Relaxed structures from a DFT study of the reaction O-Zr(NEtMe)3* + H2O → O-Zr(NEtMe)2(OH)* + HNEtMe (co-reactant's ligand exchange; following O-H* + Zr(NEtMe)4 → O-Zr(NEtMe)3* + HNEtMe; the grafted Zr is bonded to one O and one OH of the surface) on α-cristobalite SiO2(101) with 4.9 single silanols per nm²

They can include metastable forms and reference structures, such as a clean host or a free molecule. Learned potentials proposed many of the starting structures, and made any amorphous part.

A slab (C9H39N3O64Si32Zr), relaxed in r2SCAN+rVV10 with the first 40 atoms held:
148
Lattice="12.8567 0 0 -2.0524 12.6918 0 0 0 25" pbc="T T F"
H 7.08 2.814 6
H 3.353 5.987 6
H -0.375 9.16 6
H 8.755 12.333 6
H 1.73 0.184 6.474
H 10.859 3.357 6.474
H 7.132 6.53 6.474
H 3.405 9.703 6.474
O 5.86 1.102 7.332
O 2.133 4.275 7.332
O 11.262 7.448 7.332
O 7.535 10.621 7.332
Si 6.589 2.542 7.355
Si 2.862 5.715 7.355
Si -0.866 8.888 7.355
Si 8.264 12.061 7.355
Si 2.254 0.295 7.843
O 9.267 0.518 7.774
Si 11.383 3.467 7.843
O 5.539 3.691 7.774
Si 7.656 6.64 7.843
O 1.812 6.864 7.774
Si 3.929 9.813 7.843
O 10.941 10.037 7.774
O 0 2.816 7.898
O 9.129 5.989 7.898
O 5.402 9.162 7.898
O 1.675 12.335 7.898
Si 5.232 0.017 8.345
O 2.383 1.84 8.29
Si 1.505 3.19 8.345
O 11.512 5.013 8.29
Si 10.634 6.363 8.345
O 7.785 8.186 8.29
Si 6.907 9.536 8.345
O 4.058 11.358 8.29
O 7.806 2.577 8.414
O 4.078 5.75 8.414
O 0.351 8.923 8.414
O 9.481 12.096 8.414
Si 9.107 1.72 8.852
O 10.407 2.677 8.864
Si 5.379 4.892 8.851
O 6.68 5.85 8.863
Si 1.65 8.063 8.851
O 2.952 9.02 8.863
Si 10.781 11.238 8.853
O -0.776 12.195 8.863
O 5.22 0.681 9.815
O 1.527 3.822 9.828
O 10.657 7.002 9.824
O 6.912 10.182 9.827
O 5.201 4.316 10.35
O 1.467 7.454 10.336
O 10.583 10.664 10.349
O 8.932 1.145 10.354
O 9.202 5.332 11.236
O 5.465 8.513 11.24
O 1.717 11.71 11.218
Si 4.543 0.437 11.26
O 0.079 2.158 11.255
Si 0.863 3.578 11.273
Si 9.985 6.75 11.263
Si 6.257 9.923 11.273
O -0.161 4.789 11.597
O 8.959 7.95 11.598
O 3.556 1.649 11.651
O 5.235 11.117 11.653
Si 9.412 1.358 11.887
Si 5.67 4.535 11.884
Si 1.936 7.694 11.867
Si 11.08 10.853 11.881
O 7.138 3.916 12.147
O 3.406 7.079 12.142
O -0.311 10.231 12.103
O 10.876 0.746 12.157
O 5.801 6.103 12.248
O 2.063 9.263 12.189
O 5.749 0.455 12.345
O 9.517 2.921 12.271
O -1.665 12.416 12.274
Si 12.43 1.112 12.392
O 2.005 3.606 12.413
Si 8.684 4.299 12.379
O 11.141 6.771 12.395
Si 4.95 7.467 12.374
O 7.423 9.943 12.394
Si 1.237 10.647 12.363
Si -0.384 5.916 12.741
Si 8.745 9.077 12.743
Si 5.008 12.299 12.725
O 8.347 0.573 12.827
Si 3.34 2.773 12.814
O 4.613 3.78 12.837
O 0.88 6.921 12.824
O 10.019 10.065 12.821
O 8.914 4.986 13.841
O 5.178 8.144 13.842
O 1.545 11.283 13.788
O -0.196 1.786 13.86
H 0.712 1.764 14.196
H 6.106 1.827 14.199
H 9.823 4.952 14.171
O -0.725 5.2 14.165
H 6.092 8.128 14.16
O 8.395 8.361 14.166
O 4.629 11.679 14.204
O 3.038 2.132 14.254
H -0.325 4.339 14.33
H 8.762 7.483 14.318
H 4.993 10.823 14.461
H 2.576 8.677 14.781
H 3.756 1.762 14.885
H 1.804 0.037 15.11
H -1.075 10.376 15.057
H 10.461 11.538 15.24
C 6.076 1.924 15.282
H 5.937 2.992 15.494
Zr 2.44 11.771 15.518
H 7.056 1.631 15.682
C -1.515 11.117 15.728
C 2.284 8.497 15.818
N 4.986 1.133 15.853
H 2.137 7.423 15.935
H 1.324 8.989 16
C -0.502 12.212 16.042
H 4.3 8.483 16.567
N 3.548 10.44 16.62
H 11.006 10.603 16.631
N 0.733 11.727 16.646
H 1.088 0.276 16.699
C 3.354 9.011 16.765
H 3.969 3.476 16.861
H 2.753 2.223 17.12
H 5.589 10.484 17.193
C 4.781 1.506 17.266
H 4.746 12.035 17.292
C 4.625 10.955 17.439
C 3.727 2.589 17.45
H 5.74 1.837 17.688
H 3.08 8.774 17.806
H 4.481 0.628 17.851
C 0.563 11.267 18.005
H -0.14 10.427 18.085
H 1.52 10.931 18.41
H 3.649 2.885 18.499
H 4.446 10.786 18.511
H 0.182 12.071 18.654

A slab (C9H39N3O64Si32Zr), relaxed in r2SCAN+rVV10 with the first 40 atoms held:
148
Lattice="12.8567 0 0 -2.0524 12.6918 0 0 0 25" pbc="T T F"
H 7.08 2.814 6
H 3.353 5.987 6
H -0.375 9.16 6
H 8.755 12.333 6
H 1.73 0.184 6.474
H 10.859 3.357 6.474
H 7.132 6.53 6.474
H 3.405 9.703 6.474
O 5.86 1.102 7.332
O 2.133 4.275 7.332
O 11.262 7.448 7.332
O 7.535 10.621 7.332
Si 6.589 2.542 7.355
Si 2.862 5.715 7.355
Si -0.866 8.888 7.355
Si 8.264 12.061 7.355
Si 2.254 0.295 7.843
O 9.267 0.518 7.774
Si 11.383 3.467 7.843
O 5.539 3.691 7.774
Si 7.656 6.64 7.843
O 1.812 6.864 7.774
Si 3.929 9.813 7.843
O 10.941 10.037 7.774
O 0 2.816 7.898
O 9.129 5.989 7.898
O 5.402 9.162 7.898
O 1.675 12.335 7.898
Si 5.232 0.017 8.345
O 2.383 1.84 8.29
Si 1.505 3.19 8.345
O 11.512 5.013 8.29
Si 10.634 6.363 8.345
O 7.785 8.186 8.29
Si 6.907 9.536 8.345
O 4.058 11.358 8.29
O 7.806 2.577 8.414
O 4.078 5.75 8.414
O 0.351 8.923 8.414
O 9.481 12.096 8.414
Si 9.107 1.72 8.853
O 10.407 2.676 8.864
Si 5.379 4.892 8.852
O 6.68 5.849 8.863
Si 1.651 8.064 8.853
O 2.952 9.021 8.863
Si 10.78 11.238 8.852
O -0.776 12.194 8.864
O 5.221 0.681 9.814
O 1.526 3.821 9.828
O 10.658 7 9.825
O 6.917 10.185 9.824
O 1.473 7.468 10.344
O 10.574 10.66 10.346
O 8.931 1.145 10.356
O 5.199 4.319 10.351
O 9.209 5.326 11.238
O 5.473 8.506 11.224
O 1.721 11.704 11.212
Si 4.545 0.432 11.257
O 0.074 2.159 11.257
Si 0.861 3.577 11.274
Si 9.988 6.746 11.264
Si 6.259 9.92 11.267
O 3.556 1.643 11.648
O -0.158 4.79 11.599
O 8.959 7.945 11.598
O 5.231 11.108 11.644
Si 9.405 1.351 11.892
Si 5.668 4.534 11.886
Si 1.939 7.704 11.879
Si 11.073 10.85 11.877
O 7.138 3.918 12.146
O -0.316 10.227 12.088
O 10.872 0.743 12.162
O 3.41 7.093 12.154
O 2.058 9.27 12.221
O 5.752 0.452 12.341
O 9.51 2.914 12.281
O 5.796 6.101 12.256
O -1.67 12.413 12.266
Si 12.426 1.109 12.392
O 2.006 3.602 12.411
Si 8.684 4.296 12.382
O 11.145 6.771 12.396
Si 4.958 7.473 12.371
O 7.424 9.941 12.388
Si 1.226 10.655 12.363
Si -0.381 5.917 12.743
Si 8.743 9.074 12.741
Si 5.003 12.285 12.724
O 8.343 0.56 12.829
Si 3.341 2.767 12.808
O 4.614 3.772 12.839
O 0.883 6.921 12.83
O 10.018 10.061 12.822
O 8.912 4.989 13.842
O 5.206 8.169 13.828
O 1.502 11.315 13.783
O -0.193 1.776 13.861
H 6.124 8.155 14.138
H 0.719 1.762 14.185
O 3.026 2.125 14.247
H 9.82 4.95 14.175
O -0.725 5.202 14.168
O 8.387 8.356 14.162
O 4.621 11.647 14.194
H 6.111 1.71 14.26
H -0.31 4.352 14.347
H 8.748 7.475 14.313
H 4.91 10.747 14.395
H 3.723 1.729 14.869
H -1.143 10.498 15.033
H 1.851 0.112 15.269
C 6.042 1.857 15.336
H 10.458 11.721 15.286
H 5.875 2.93 15.488
Zr 2.404 11.713 15.537
H 1.9 9.044 15.55
H 3.453 8.209 15.668
H 7.015 1.609 15.783
C -1.551 11.213 15.751
N 4.953 1.065 15.913
C 2.788 8.912 16.183
C -0.479 12.22 16.155
N 3.437 10.191 16.434
H 10.929 10.655 16.61
H 5.393 9.484 16.732
N 0.73 11.614 16.7
H 5.422 12.023 16.735
H 4.069 3.539 16.767
H 1.157 0.247 16.88
H 2.738 2.407 17.011
H 2.444 8.446 17.118
C 4.69 1.521 17.293
C 4.621 10.077 17.253
C 3.725 2.698 17.373
C 5.178 11.44 17.626
H 5.646 1.79 17.764
H 4.278 0.694 17.88
H -0.188 10.207 18.005
C 0.541 11.027 18.008
H 4.386 9.511 18.17
H 6.087 11.341 18.22
H 4.451 12.006 18.214
H 3.625 3.044 18.405
H 1.488 10.628 18.377
H 0.184 11.776 18.731

A slab (C9H39N3O64Si32Zr), relaxed in r2SCAN+rVV10 with the first 40 atoms held:
148
Lattice="12.8567 0 0 -2.0524 12.6918 0 0 0 25" pbc="T T F"
H 7.08 2.814 6
H 3.353 5.987 6
H -0.375 9.16 6
H 8.755 12.333 6
H 1.73 0.184 6.474
H 10.859 3.357 6.474
H 7.132 6.53 6.474
H 3.405 9.703 6.474
O 5.86 1.102 7.332
O 2.133 4.275 7.332
O 11.262 7.448 7.332
O 7.535 10.621 7.332
Si 6.589 2.542 7.355
Si 2.862 5.715 7.355
Si -0.866 8.888 7.355
Si 8.264 12.061 7.355
Si 2.254 0.295 7.843
O 9.267 0.518 7.774
Si 11.383 3.467 7.843
O 5.539 3.691 7.774
Si 7.656 6.64 7.843
O 1.812 6.864 7.774
Si 3.929 9.813 7.843
O 10.941 10.037 7.774
O 0 2.816 7.898
O 9.129 5.989 7.898
O 5.402 9.162 7.898
O 1.675 12.335 7.898
Si 5.232 0.017 8.345
O 2.383 1.84 8.29
Si 1.505 3.19 8.345
O 11.512 5.013 8.29
Si 10.634 6.363 8.345
O 7.785 8.186 8.29
Si 6.907 9.536 8.345
O 4.058 11.358 8.29
O 7.806 2.577 8.414
O 4.078 5.75 8.414
O 0.351 8.923 8.414
O 9.481 12.096 8.414
Si 9.107 1.72 8.851
O 10.407 2.676 8.864
Si 5.379 4.893 8.851
O 6.68 5.85 8.863
Si 1.65 8.063 8.851
O 2.952 9.02 8.863
Si 10.781 11.238 8.853
O -0.776 12.195 8.863
O 5.22 0.682 9.814
O 1.529 3.817 9.831
O 10.658 7.001 9.825
O 6.915 10.18 9.827
O 1.462 7.457 10.336
O 10.583 10.664 10.349
O 8.928 1.144 10.353
O 5.202 4.32 10.351
O 9.21 5.325 11.236
O 5.475 8.506 11.24
O 1.729 11.7 11.214
Si 4.548 0.431 11.258
O 0.082 2.15 11.256
Si 0.867 3.569 11.277
Si 9.99 6.745 11.265
Si 6.263 9.918 11.275
O -0.156 4.78 11.602
O 8.962 7.942 11.604
O 3.556 1.637 11.655
O 5.237 11.109 11.653
Si 9.411 1.351 11.885
Si 5.674 4.534 11.884
Si 1.939 7.688 11.867
Si 11.084 10.848 11.88
O 10.876 0.735 12.146
O 7.143 3.914 12.144
O 3.409 7.068 12.124
O -0.305 10.228 12.095
O 2.068 9.255 12.2
O 5.756 0.455 12.341
O 9.52 2.913 12.274
O 5.805 6.1 12.26
O -1.663 12.411 12.28
Si 12.427 1.104 12.391
O 2.008 3.592 12.419
Si 8.69 4.293 12.379
O 11.148 6.766 12.394
Si 4.949 7.463 12.373
O 7.429 9.938 12.395
Si 1.243 10.64 12.359
Si -0.379 5.909 12.743
Si 8.75 9.072 12.747
Si 5.01 12.292 12.724
O 8.351 0.565 12.827
Si 3.348 2.766 12.815
O 4.618 3.774 12.834
O 0.887 6.912 12.826
O 10.026 10.058 12.822
O 8.918 4.98 13.842
O 5.15 8.148 13.841
O 1.542 11.283 13.783
O -0.213 1.777 13.86
H 0.687 1.74 14.214
H 6.152 1.846 14.181
H 9.826 4.944 14.172
O -0.724 5.198 14.169
H 6.056 8.149 14.179
O 8.406 8.362 14.173
O 4.629 11.673 14.201
O 3.061 2.127 14.261
H -0.31 4.347 14.349
H 8.763 7.479 14.323
H 4.911 10.777 14.426
H 3.788 1.779 14.881
H 1.78 0.007 15.08
H -1.076 10.342 15.117
C 6.135 1.94 15.265
H 10.45 11.495 15.279
H 5.986 3.006 15.481
Zr 2.443 11.799 15.502
H 7.125 1.658 15.649
N 5.067 1.13 15.848
C -1.515 11.099 15.77
H 6.248 10.106 15.901
H 1.986 9.001 16.034
C -0.509 12.215 16.034
H 3.595 8.285 16.083
N 3.498 10.371 16.521
C 2.947 9.028 16.561
N 0.738 11.765 16.639
H 1.08 0.297 16.669
H 11.024 10.613 16.693
H 4.069 3.46 16.914
H 5.72 8.721 16.867
C 5.913 9.794 16.894
H 2.851 2.205 17.153
C 4.879 1.481 17.269
C 4.676 10.571 17.344
H 4.914 11.642 17.352
C 3.828 2.561 17.485
H 2.756 8.707 17.596
H 6.743 9.967 17.582
H 5.843 1.801 17.686
H 4.586 0.592 17.843
C 0.591 11.362 18.019
H -0.105 10.522 18.146
H 4.449 10.295 18.387
H 1.556 11.049 18.425
H 3.758 2.835 18.54
H 0.215 12.191 18.64

A slab (C9H39N3O64Si32Zr), relaxed in r2SCAN+rVV10 with the first 40 atoms held:
148
Lattice="12.8567 0 0 -2.0524 12.6918 0 0 0 25" pbc="T T F"
H 7.08 2.814 6
H 3.353 5.987 6
H -0.375 9.16 6
H 8.755 12.333 6
H 1.73 0.184 6.474
H 10.859 3.357 6.474
H 7.132 6.53 6.474
H 3.405 9.703 6.474
O 5.86 1.102 7.332
O 2.133 4.275 7.332
O 11.262 7.448 7.332
O 7.535 10.621 7.332
Si 6.589 2.542 7.355
Si 2.862 5.715 7.355
Si -0.866 8.888 7.355
Si 8.264 12.061 7.355
Si 2.254 0.294 7.843
O 9.266 0.518 7.774
Si 11.383 3.467 7.843
O 5.539 3.691 7.774
Si 7.656 6.64 7.843
O 1.812 6.864 7.774
Si 3.929 9.813 7.843
O 10.942 10.037 7.774
O 0 2.816 7.898
O 9.129 5.989 7.898
O 5.402 9.162 7.898
O 1.675 12.335 7.898
Si 5.232 0.017 8.345
O 2.383 1.84 8.29
Si 1.505 3.19 8.345
O 11.512 5.013 8.29
Si 10.634 6.363 8.345
O 7.785 8.186 8.29
Si 6.907 9.536 8.345
O 4.058 11.358 8.29
O 7.806 2.577 8.414
O 4.078 5.75 8.414
O 0.351 8.923 8.414
O 9.48 12.096 8.414
Si 9.107 1.72 8.852
O 10.407 2.677 8.865
Si 5.379 4.891 8.852
O 6.679 5.85 8.863
Si 1.652 8.062 8.851
O 2.952 9.022 8.863
Si 10.78 11.238 8.853
O -0.777 12.195 8.863
O 5.221 0.69 9.811
O 1.521 3.833 9.822
O 10.653 7.001 9.826
O 6.91 10.187 9.825
O 5.204 4.305 10.346
O 1.48 7.451 10.337
O 8.935 1.141 10.355
O 10.582 10.665 10.351
O 1.701 11.735 11.206
Si 4.533 0.458 11.251
O 0.053 2.192 11.254
Si 0.847 3.606 11.264
O 9.177 5.364 11.257
Si 9.978 6.772 11.267
O 5.463 8.532 11.25
Si 6.255 9.942 11.275
O 3.547 1.674 11.634
O -0.169 4.825 11.581
O 8.971 7.991 11.594
O 5.234 11.139 11.651
Si 9.407 1.369 11.888
Si 5.663 4.536 11.882
Si 1.94 7.713 11.869
Si 11.08 10.877 11.88
O -0.314 10.254 12.112
O 10.87 0.761 12.177
O 7.129 3.92 12.167
O 5.798 6.108 12.22
O 3.408 7.107 12.173
O 2.059 9.288 12.162
O -1.664 12.446 12.247
O 5.735 0.471 12.342
O 9.513 2.937 12.251
Si 12.426 1.136 12.392
O 1.992 3.639 12.399
Si 8.675 4.309 12.387
O 11.132 6.791 12.402
Si 4.961 7.476 12.38
O 7.423 9.971 12.394
Si 1.236 10.67 12.354
Si -0.387 5.941 12.736
Si 8.75 9.112 12.743
Si 4.995 12.319 12.721
O 8.335 0.594 12.831
Si 3.32 2.793 12.8
O 4.597 3.794 12.837
O 0.875 6.949 12.824
O 10.02 10.106 12.838
O 1.56 11.307 13.775
O -0.179 1.798 13.859
O 8.917 4.969 13.86
O 5.227 8.125 13.852
H 6.151 8.125 14.141
H 0.739 1.796 14.171
O 2.988 2.147 14.231
H 9.834 4.949 14.17
O -0.722 5.216 14.158
O 8.396 8.391 14.163
O 4.598 11.705 14.201
H 6.117 1.691 14.302
H -0.299 4.369 14.332
H 8.799 7.535 14.339
H 5.066 10.934 14.541
H 2.884 8.833 14.613
H 3.7 1.723 14.843
H -0.305 12.589 15.015
C 5.974 1.938 15.355
H 5.696 3.002 15.366
Zr 2.413 11.761 15.537
H 2.376 7.459 15.583
C 2.47 8.546 15.582
H 8.057 2.403 15.654
H 1.464 8.967 15.672
N 4.841 1.158 15.881
H -1.314 11.468 15.915
H 7.642 0.73 16.036
C -0.52 12.218 16.019
C 7.292 1.762 16.098
H 1.127 0.363 16.608
H 4.363 8.549 16.603
N 0.686 11.675 16.623
C 3.374 9.023 16.705
N 3.502 10.467 16.701
H 4.132 2.821 16.984
C 4.36 1.756 17.131
H 7.205 2.035 17.151
H 3.453 1.253 17.464
H 0.019 9.131 17.507
H 2.972 8.691 17.678
H -1.415 10.143 17.713
H 5.393 10.607 17.653
C 4.357 10.961 17.76
H 4.385 12.056 17.762
H 5.096 1.69 17.943
C 0.48 11.196 17.979
C -0.406 9.955 18.083
H 1.458 10.971 18.413
H 0.039 12.001 18.591
H 4.004 10.637 18.751
H -0.489 9.638 19.125

A slab (C9H41N3O65Si32Zr), relaxed in r2SCAN+rVV10 with the first 40 atoms held:
151
Lattice="12.8567 0 0 -2.0524 12.6918 0 0 0 27.5" pbc="T T F"
H 7.08 2.814 6
H 3.353 5.987 6
H -0.375 9.16 6
H 8.755 12.333 6
H 1.73 0.184 6.474
H 10.859 3.357 6.474
H 7.132 6.53 6.474
H 3.405 9.703 6.474
O 5.86 1.102 7.332
O 2.133 4.275 7.332
O 11.262 7.448 7.332
O 7.535 10.621 7.332
Si 6.589 2.542 7.355
Si 2.862 5.715 7.355
Si -0.866 8.888 7.355
Si 8.264 12.061 7.355
Si 2.254 0.295 7.843
O 9.267 0.518 7.773
Si 11.383 3.467 7.843
O 5.539 3.691 7.773
Si 7.656 6.64 7.843
O 1.812 6.864 7.773
Si 3.929 9.813 7.843
O 10.941 10.037 7.773
O 0 2.816 7.898
O 9.129 5.989 7.898
O 5.402 9.162 7.898
O 1.675 12.335 7.898
Si 5.232 0.017 8.345
O 2.383 1.84 8.29
Si 1.505 3.19 8.345
O 11.512 5.013 8.29
Si 10.634 6.363 8.345
O 7.785 8.186 8.29
Si 6.907 9.536 8.345
O 4.058 11.358 8.29
O 7.806 2.577 8.414
O 4.078 5.75 8.414
O 0.351 8.923 8.414
O 9.481 12.096 8.414
Si 5.378 4.891 8.849
Si 1.645 8.063 8.844
Si 10.785 11.24 8.85
Si 9.107 1.72 8.854
O 10.407 2.677 8.863
O 6.677 5.853 8.865
O 2.956 9.01 8.868
O -0.774 12.198 8.862
O 5.249 0.684 9.813
O 1.55 3.834 9.819
O 10.657 7.006 9.826
O 6.879 10.139 9.848
O 5.201 4.297 10.339
O 1.393 7.457 10.317
O 10.623 10.664 10.349
O 8.947 1.147 10.36
O 0.126 2.133 11.215
O 9.233 5.321 11.235
O 1.855 11.641 11.211
Si 4.608 0.406 11.267
Si 0.903 3.554 11.264
Si 10.024 6.733 11.279
Si 6.324 9.937 11.349
O 5.541 8.524 11.455
O -0.136 4.745 11.606
O 3.57 1.575 11.66
O 9.002 7.922 11.668
Si 1.942 7.633 11.824
O 5.31 11.125 11.751
Si 9.459 1.357 11.885
Si 5.693 4.477 11.869
O 3.408 6.952 11.934
Si -1.68 10.859 11.861
O 10.926 0.733 12.124
O 7.172 3.871 12.094
O -0.21 10.239 12.061
O 2.131 9.182 12.21
O 9.578 2.923 12.265
O 5.808 6.042 12.266
O -1.59 12.421 12.263
O 5.809 0.467 12.355
Si 12.479 1.102 12.365
O 2.051 3.572 12.394
Si 8.708 4.278 12.363
O 11.196 6.738 12.392
Si 4.903 7.367 12.37
O 7.564 9.99 12.382
Si 1.346 10.598 12.358
Si 3.366 2.712 12.815
O 4.653 3.707 12.827
Si -0.346 5.867 12.752
O 0.933 6.86 12.831
Si 8.861 9.102 12.765
O 10.148 10.064 12.819
Si 5.061 12.33 12.804
O 8.411 0.6 12.857
O -0.157 1.798 13.825
O 8.876 4.967 13.833
O 1.66 11.231 13.782
O 4.908 7.919 13.918
H 0.743 1.754 14.181
H 6.172 1.872 14.234
H 9.773 4.962 14.192
O -0.672 5.151 14.178
O 3.066 2.092 14.257
H -0.348 4.25 14.294
H 8.573 7.538 14.347
O 8.615 8.495 14.256
O 4.687 11.782 14.298
H 4.347 7.446 14.539
H 5.331 11.132 14.719
H 5.784 9.166 14.83
H 3.813 1.753 14.922
H 2.553 8.753 14.923
H -0.224 12.648 14.899
H 7.15 9.779 15.106
H -1.14 10.335 15.157
H 10.452 11.569 15.17
C 6.096 1.992 15.313
O 6.209 9.921 15.279
H 5.966 3.065 15.498
Zr 2.508 11.821 15.508
C -1.546 11.179 15.72
N 4.965 1.228 15.848
H 7.051 1.689 15.761
C -0.489 12.266 15.888
C 2.272 8.535 15.959
H 2.174 7.452 16.068
H 1.286 8.975 16.126
H 1.129 0.421 16.446
N 0.732 11.817 16.544
H 10.949 10.809 16.68
H 4.037 3.651 16.763
H 4.266 8.593 16.815
N 3.462 10.523 16.757
C 3.293 9.101 16.935
H 2.733 2.483 16.983
C 4.705 1.641 17.242
C 3.712 2.791 17.354
H 4.516 12.187 17.496
H 5.396 10.661 17.596
H 5.657 1.923 17.712
C 4.401 11.113 17.69
H 4.32 0.794 17.819
C 0.52 11.447 17.926
H 2.971 8.885 17.967
H -0.15 10.584 18.037
H 3.605 3.11 18.393
H 1.469 11.186 18.397
H 0.073 12.276 18.499
H 4.067 11.003 18.733

A slab (C9H41N3O65Si32Zr), relaxed in r2SCAN+rVV10 with the first 40 atoms held:
151
Lattice="12.8567 0 0 -2.0524 12.6918 0 0 0 27.5" pbc="T T F"
H 7.08 2.814 6
H 3.353 5.987 6
H -0.375 9.16 6
H 8.755 12.333 6
H 1.73 0.184 6.474
H 10.859 3.357 6.474
H 7.132 6.53 6.474
H 3.405 9.703 6.474
O 5.86 1.102 7.332
O 2.133 4.275 7.332
O 11.262 7.448 7.332
O 7.535 10.621 7.332
Si 6.589 2.542 7.355
Si 2.862 5.715 7.355
Si -0.866 8.888 7.355
Si 8.264 12.061 7.355
Si 2.254 0.295 7.843
O 9.267 0.518 7.773
Si 11.383 3.467 7.843
O 5.539 3.691 7.773
Si 7.656 6.64 7.843
O 1.812 6.864 7.773
Si 3.929 9.813 7.843
O 10.941 10.037 7.773
O 0 2.816 7.898
O 9.129 5.989 7.898
O 5.402 9.162 7.898
O 1.675 12.335 7.898
Si 5.232 0.017 8.345
O 2.383 1.84 8.29
Si 1.505 3.19 8.345
O 11.512 5.013 8.29
Si 10.634 6.363 8.345
O 7.785 8.186 8.29
Si 6.907 9.536 8.345
O 4.058 11.358 8.29
O 7.806 2.577 8.414
O 4.078 5.75 8.414
O 0.351 8.923 8.414
O 9.481 12.096 8.414
Si 9.1 1.72 8.844
O 10.41 2.666 8.868
Si 5.383 4.894 8.85
O 6.681 5.853 8.862
Si 1.651 8.063 8.852
O 2.952 9.022 8.861
Si 10.781 11.236 8.85
O -0.779 12.199 8.865
O 5.229 0.692 9.812
O 10.676 7.015 9.817
O 6.937 10.19 9.821
O 1.488 3.771 9.854
O 8.85 1.136 10.329
O 1.484 7.461 10.34
O 10.601 10.64 10.34
O 5.24 4.319 10.352
O 9.352 5.269 11.241
O 5.53 8.481 11.211
O 1.746 11.716 11.209
Si 4.583 0.435 11.268
Si 10.054 6.729 11.271
Si 6.303 9.897 11.268
Si 0.92 3.609 11.357
O 0.117 2.203 11.492
O 8.97 7.879 11.618
O 3.608 1.636 11.709
O -0.075 4.832 11.693
O 5.261 11.066 11.665
Si 9.422 1.29 11.83
O 10.882 0.612 11.916
Si 5.77 4.532 11.87
Si 1.995 7.709 11.859
Si -1.739 10.802 11.866
O 7.246 3.92 12.102
O 3.462 7.072 12.103
O -0.26 10.205 12.076
O 2.145 9.283 12.164
O 5.804 0.429 12.339
O 9.591 2.834 12.261
O 5.874 6.098 12.252
Si 1.282 10.642 12.346
O -1.652 12.363 12.283
Si 12.374 1.014 12.391
O 2.14 3.664 12.41
Si 8.801 4.242 12.372
O 11.214 6.819 12.387
Si 5.004 7.451 12.354
O 7.475 9.914 12.383
Si 8.782 9.029 12.742
Si 5.046 12.255 12.728
O 8.405 0.508 12.825
Si 3.444 2.801 12.838
O 4.749 3.76 12.841
Si -0.321 5.982 12.82
O 10.073 9.998 12.81
O 0.953 6.984 12.857
O 9.033 4.903 13.842
O 5.213 8.15 13.817
O 1.569 11.282 13.777
O 12.366 1.51 13.954
H 6.24 1.821 14.183
H 9.949 4.911 14.162
H 6.118 8.112 14.157
O 8.426 8.354 14.183
O 4.661 11.638 14.208
O 3.178 2.242 14.319
O -0.682 5.366 14.261
H 8.842 7.509 14.386
H 4.969 10.748 14.425
H 12.321 0.802 14.603
H -0.037 4.756 14.713
H 2.536 8.671 14.783
H 3.91 1.825 14.923
H 0.343 2.799 14.925
H 1.795 0.116 15.031
H -1.02 10.43 15.014
H 1.742 3.319 15.158
H 10.459 11.511 15.196
C 6.216 1.898 15.269
O 0.817 3.514 15.383
H 6.127 2.966 15.501
Zr 2.464 11.799 15.496
H 7.182 1.551 15.661
C -1.48 11.16 15.682
N 5.089 1.148 15.824
C 2.217 8.513 15.816
H 2.041 7.444 15.945
H 1.264 9.03 15.968
C -0.504 12.299 15.969
H 1.067 0.366 16.611
H 4.214 8.467 16.609
N 3.506 10.44 16.62
H 11.072 10.647 16.595
N 0.732 11.847 16.595
C 3.276 9.017 16.779
H 4.1 3.477 16.903
H 2.874 2.228 17.149
C 4.903 1.494 17.249
H 5.545 10.432 17.202
H 4.75 12.008 17.277
C 4.595 10.935 17.438
C 3.857 2.577 17.472
H 5.869 1.808 17.666
H 4.608 0.606 17.824
H 2.976 8.802 17.818
C 0.559 11.46 17.978
H -0.161 10.642 18.105
H 1.51 11.121 18.394
H 3.795 2.847 18.528
H 4.405 10.786 18.511
H 0.203 12.306 18.588
